Relaxed structures: Pnma GeSe(100) on Fd-3m Si(100)

6 cells of GeSe(100) on 7 of Si(100), with [02-1] along [01-3]; the film is strained by +2.4% and −2.9% in the plane and +0.2% along its normal. The learned potential PET-MAD placed the film on the substrate, for up to three pairs of terminations. DFT then relaxed up to 6 Å on each side of the interface, with the rest of the substrate held and the rest of the film rigid, and the same atoms of each slab alone.

The interface (60 Ge, 14 H, 60 Se and 119 Si atoms), relaxed in r2SCAN+rVV10:
253
Lattice="3.8403 7.6806 0 -11.5209 3.8403 0 0 0 64" pbc="T T F"
H -1.918 1.659 6.969
H -9.598 5.5 6.969
H -5.758 5.5 6.969
H -1.918 5.5 6.969
H 1.923 5.5 6.969
H -5.758 9.34 6.969
H -1.918 9.34 6.969
H -9.606 3.691 8.118
H -5.766 3.69 8.118
H -1.926 3.691 8.118
H -9.606 7.531 8.118
H -5.766 7.531 8.118
H -1.926 7.531 8.118
H 1.915 7.531 8.118
Si -5.761 2.223 8.342
Si -1.92 2.223 8.342
Si -9.601 6.063 8.342
Si -5.761 6.063 8.342
Si -1.92 6.063 8.342
Si 1.92 6.063 8.342
Si -5.761 9.904 8.342
Si -3.842 1.895 9.633
Si -0.001 1.895 9.633
Si -7.682 5.736 9.633
Si -3.842 5.736 9.633
Si -0.001 5.736 9.633
Si -7.682 9.576 9.633
Si -3.842 9.576 9.633
Si -7.68 3.818 10.99
Si -3.84 3.818 10.99
Si 0 3.818 10.99
Si -7.68 7.658 10.99
Si -3.84 7.658 10.99
Si 0 7.658 10.99
Si -7.68 11.498 10.99
Si -9.601 3.842 12.346
Si -5.761 3.842 12.346
Si -1.921 3.842 12.346
Si 1.92 3.842 12.346
Si -5.761 7.683 12.346
Si -1.921 7.683 12.346
Si 1.92 7.683 12.346
Si -5.76 1.92 13.701
Si -1.92 1.92 13.701
Si -9.601 5.76 13.701
Si -5.76 5.76 13.701
Si -1.92 5.76 13.701
Si 1.92 5.76 13.701
Si -5.76 9.601 13.701
Si -3.84 1.92 15.058
Si 0 1.92 15.058
Si -7.681 5.76 15.058
Si -3.84 5.76 15.058
Si 0 5.76 15.058
Si -7.681 9.601 15.058
Si -3.84 9.601 15.058
Si 0 0 16.416
Si -7.681 3.84 16.416
Si -3.84 3.84 16.416
Si 0 3.84 16.416
Si -7.681 7.681 16.416
Si -3.84 7.681 16.416
Si 0 7.681 16.416
Si -9.601 3.84 17.774
Si -5.76 3.84 17.774
Si -1.92 3.84 17.774
Si 1.92 3.84 17.774
Si -5.76 7.681 17.774
Si -1.92 7.681 17.774
Si 1.92 7.681 17.774
Si -5.76 1.92 19.132
Si -1.92 1.92 19.132
Si -9.601 5.76 19.132
Si -5.76 5.76 19.132
Si -1.92 5.76 19.132
Si 1.92 5.76 19.132
Si -5.76 9.601 19.132
Si -3.84 1.92 20.489
Si 0 1.92 20.489
Si -7.681 5.76 20.489
Si -3.84 5.76 20.489
Si 0 5.76 20.489
Si -7.681 9.601 20.489
Si -3.84 9.601 20.489
Si 0 0 21.847
Si -7.681 3.84 21.847
Si -3.84 3.84 21.847
Si 0 3.84 21.847
Si -7.681 7.681 21.847
Si -3.84 7.681 21.847
Si 0 7.681 21.847
Si -9.601 3.84 23.205
Si -5.76 3.84 23.205
Si -1.92 3.84 23.205
Si 1.92 3.84 23.205
Si -5.76 7.681 23.205
Si -1.92 7.681 23.205
Si 1.92 7.681 23.205
Si -5.76 1.92 24.563
Si -1.92 1.92 24.563
Si -9.601 5.76 24.563
Si -5.76 5.76 24.563
Si -1.92 5.76 24.563
Si 1.92 5.76 24.563
Si -5.76 9.601 24.563
Si -0.006 1.851 25.922
Si -3.828 1.983 25.898
Si -3.84 5.672 25.892
Si -7.682 5.817 25.932
Si 0.002 5.794 25.908
Si -7.674 9.563 25.948
Si -3.847 9.641 25.954
Si -3.865 7.597 27.147
Si -0.053 3.814 27.173
Si 0.034 7.771 27.216
Si -7.668 3.95 27.321
Si -7.652 11.449 27.345
Si -3.828 3.818 27.379
Si -7.687 7.688 27.392
Si -1.935 7.657 28.429
Si 1.773 3.867 28.61
Si -5.667 7.631 28.647
Si -9.555 3.866 28.745
Si -5.765 3.87 28.733
Si -1.849 3.865 28.697
Si 1.901 7.665 28.675
Si -2.555 9.528 29.754
Si -4.987 9.567 29.814
Si -1.234 1.877 29.907
Si 1.104 5.771 29.853
Si -1.396 5.88 29.892
Si -10.316 5.844 29.953
Si -5.33 5.781 30.097
Ge -1.311 8.286 31.474
Ge -3.285 5.598 31.556
Se 2.349 5.533 31.818
Se -6.967 5.937 31.826
Ge -6.093 8.929 31.958
Ge 1.524 3.274 32.154
Ge -7.331 3.375 32.231
Ge -1.843 2.025 32.309
Se -9.83 3.718 32.496
Se -4.148 2.664 32.57
Se -3.555 7.963 32.561
Se -0.745 4.108 32.711
Se -1.169 0.997 34.495
Ge -6.654 6.213 34.545
Se -9.277 6.697 34.465
Se -6.957 3.078 34.824
Se -0.539 6.961 34.755
Ge -10.188 4.302 34.886
Se -3.753 5.17 34.995
Se -6.13 8.564 34.973
Ge -4.452 2.779 35.163
Ge -3.666 8.238 35.185
Ge -1.33 4.69 35.397
Ge 1.674 6.556 35.578
Ge -2.084 2.515 37.783
Ge -7.844 4.435 37.783
Ge 1.117 4.435 37.783
Ge -4.644 6.356 37.783
Ge -1.444 8.276 37.783
Ge -7.204 10.196 37.783
Se 0.416 2.019 38.054
Se -5.344 3.939 38.054
Se -2.144 5.859 38.054
Se -7.904 7.779 38.054
Se 1.056 7.779 38.054
Se -4.704 9.699 38.054
Se -2.462 2.978 40.283
Se -8.222 4.899 40.283
Se 0.739 4.899 40.283
Se -5.022 6.819 40.283
Se -1.822 8.739 40.283
Se -7.582 10.659 40.283
Ge -4.965 3.473 40.555
Ge -10.725 5.393 40.555
Ge -1.764 5.393 40.555
Ge -7.525 7.313 40.555
Ge 1.436 7.314 40.555
Ge -4.325 9.234 40.555
Ge -1.435 1.471 43.243
Ge -7.196 3.391 43.243
Ge -3.995 5.311 43.243
Ge -9.756 7.232 43.243
Ge -0.795 7.232 43.243
Ge -6.556 9.152 43.243
Se -3.934 1.968 43.52
Se -9.695 3.888 43.52
Se -0.734 3.888 43.52
Se -6.495 5.808 43.52
Se 2.466 5.808 43.52
Se -3.295 7.729 43.52
Se -1.054 1.006 45.743
Se -6.815 2.926 45.743
Se -3.615 4.846 45.743
Se -9.375 6.766 45.743
Se -0.414 6.766 45.743
Se -6.175 8.686 45.743
Ge -4.314 2.432 46.021
Ge -10.074 4.352 46.021
Ge -1.113 4.352 46.021
Ge -6.874 6.272 46.021
Ge 2.087 6.272 46.021
Ge -3.674 8.192 46.021
Ge -2.084 2.515 48.712
Ge -7.844 4.435 48.712
Ge 1.117 4.435 48.712
Ge -4.644 6.356 48.712
Ge -1.444 8.276 48.712
Ge -7.204 10.196 48.712
Se 0.416 2.019 48.983
Se -5.344 3.939 48.983
Se -2.144 5.859 48.983
Se -7.904 7.779 48.983
Se 1.056 7.779 48.983
Se -4.704 9.699 48.983
Se -2.462 2.978 51.211
Se -8.222 4.899 51.211
Se 0.739 4.899 51.211
Se -5.022 6.819 51.211
Se -1.822 8.739 51.211
Se -7.582 10.659 51.211
Ge -4.965 3.473 51.483
Ge -10.725 5.393 51.483
Ge -1.764 5.393 51.483
Ge -7.525 7.313 51.483
Ge 1.436 7.314 51.483
Ge -4.325 9.234 51.483
Ge -1.387 1.514 54.294
Ge -7.148 3.434 54.294
Ge -3.948 5.354 54.294
Ge -9.708 7.275 54.294
Ge -0.747 7.275 54.294
Ge -6.508 9.195 54.294
Se -3.893 2.011 54.527
Se -9.653 3.932 54.527
Se -0.693 3.932 54.527
Se -6.453 5.852 54.527
Se 2.507 5.852 54.527
Se -3.253 7.772 54.527
Se -1.004 1.039 56.77
Se -6.765 2.959 56.77
Se -3.564 4.879 56.77
Se -9.325 6.799 56.77
Se -0.364 6.799 56.77
Se -6.125 8.719 56.77
Ge -4.263 2.456 57.001
Ge -10.023 4.376 57.001
Ge -1.062 4.376 57.001
Ge -6.823 6.296 57.001
Ge 2.138 6.296 57.001
Ge -3.623 8.216 57.001

The strained slab of Pnma GeSe(100) alone (60 Ge and 60 Se atoms), relaxed in r2SCAN+rVV10:
120
Lattice="3.8403 7.6806 0 -11.5209 3.8403 0 0 0 38.4" pbc="T T F"
Ge -1.35 1.5 6.869
Ge -7.11 3.42 6.869
Ge -3.91 5.341 6.87
Ge -9.671 7.261 6.868
Ge -0.709 7.261 6.869
Ge -6.471 9.178 6.868
Se -3.847 2.006 7.08
Se -9.607 3.923 7.08
Se -0.648 3.925 7.08
Se -6.407 5.846 7.079
Se 2.553 5.845 7.079
Se -3.206 7.766 7.08
Se -0.976 1.056 9.341
Se -6.736 2.973 9.339
Se -3.536 4.894 9.341
Se -9.296 6.814 9.339
Se -0.335 6.815 9.34
Se -6.097 8.733 9.339
Ge -4.232 2.47 9.569
Ge -9.993 4.39 9.568
Ge -1.033 4.391 9.568
Ge -6.793 6.308 9.568
Ge 2.169 6.311 9.567
Ge -3.593 8.229 9.568
Ge -2.05 2.514 12.35
Ge -7.811 4.434 12.35
Ge 1.15 4.434 12.35
Ge -4.61 6.354 12.35
Ge -1.41 8.274 12.35
Ge -7.171 10.195 12.35
Se 0.45 2.018 12.621
Se -5.311 3.938 12.621
Se -2.111 5.858 12.621
Se -7.871 7.778 12.621
Se 1.09 7.778 12.621
Se -4.671 9.698 12.621
Se -2.428 2.977 14.849
Se -8.189 4.897 14.849
Se 0.772 4.897 14.849
Se -4.988 6.817 14.849
Se -1.788 8.738 14.849
Se -7.548 10.658 14.849
Ge -4.931 3.472 15.122
Ge -10.692 5.392 15.122
Ge -1.731 5.392 15.122
Ge -7.491 7.312 15.122
Ge 1.469 7.312 15.122
Ge -4.291 9.232 15.122
Ge -1.402 1.47 17.809
Ge -7.162 3.39 17.809
Ge -3.962 5.31 17.809
Ge -9.723 7.23 17.809
Ge -0.762 7.23 17.809
Ge -6.522 9.15 17.809
Se -3.901 1.967 18.087
Se -9.662 3.887 18.087
Se -0.701 3.887 18.087
Se -6.461 5.807 18.087
Se 2.499 5.807 18.087
Se -3.261 7.727 18.087
Se -1.021 1.005 20.31
Se -6.781 2.925 20.31
Se -3.581 4.845 20.31
Se -9.342 6.765 20.31
Se -0.381 6.765 20.31
Se -6.141 8.685 20.31
Ge -4.28 2.431 20.587
Ge -10.041 4.351 20.587
Ge -1.08 4.351 20.587
Ge -6.84 6.271 20.587
Ge 2.12 6.271 20.587
Ge -3.64 8.191 20.587
Ge -2.05 2.514 23.278
Ge -7.811 4.434 23.278
Ge 1.15 4.434 23.278
Ge -4.61 6.354 23.278
Ge -1.41 8.274 23.278
Ge -7.171 10.195 23.278
Se 0.45 2.018 23.549
Se -5.311 3.938 23.549
Se -2.111 5.858 23.549
Se -7.871 7.778 23.549
Se 1.09 7.778 23.549
Se -4.671 9.698 23.549
Se -2.428 2.977 25.778
Se -8.189 4.897 25.778
Se 0.772 4.897 25.778
Se -4.988 6.817 25.778
Se -1.788 8.738 25.778
Se -7.548 10.658 25.778
Ge -4.931 3.472 26.05
Ge -10.692 5.392 26.05
Ge -1.731 5.392 26.05
Ge -7.491 7.312 26.05
Ge 1.469 7.312 26.05
Ge -4.291 9.232 26.05
Ge -1.354 1.513 28.86
Ge -7.114 3.433 28.86
Ge -3.914 5.353 28.86
Ge -9.675 7.273 28.86
Ge -0.714 7.273 28.86
Ge -6.474 9.194 28.86
Se -3.86 2.01 29.094
Se -9.62 3.93 29.094
Se -0.659 3.93 29.094
Se -6.42 5.851 29.094
Se 2.541 5.851 29.094
Se -3.22 7.771 29.094
Se -0.971 1.038 31.337
Se -6.731 2.958 31.337
Se -3.531 4.878 31.337
Se -9.292 6.798 31.337
Se -0.331 6.798 31.337
Se -6.091 8.718 31.337
Ge -4.229 2.455 31.568
Ge -9.99 4.375 31.568
Ge -1.029 4.375 31.568
Ge -6.789 6.295 31.568
Ge 2.171 6.295 31.568
Ge -3.589 8.215 31.568
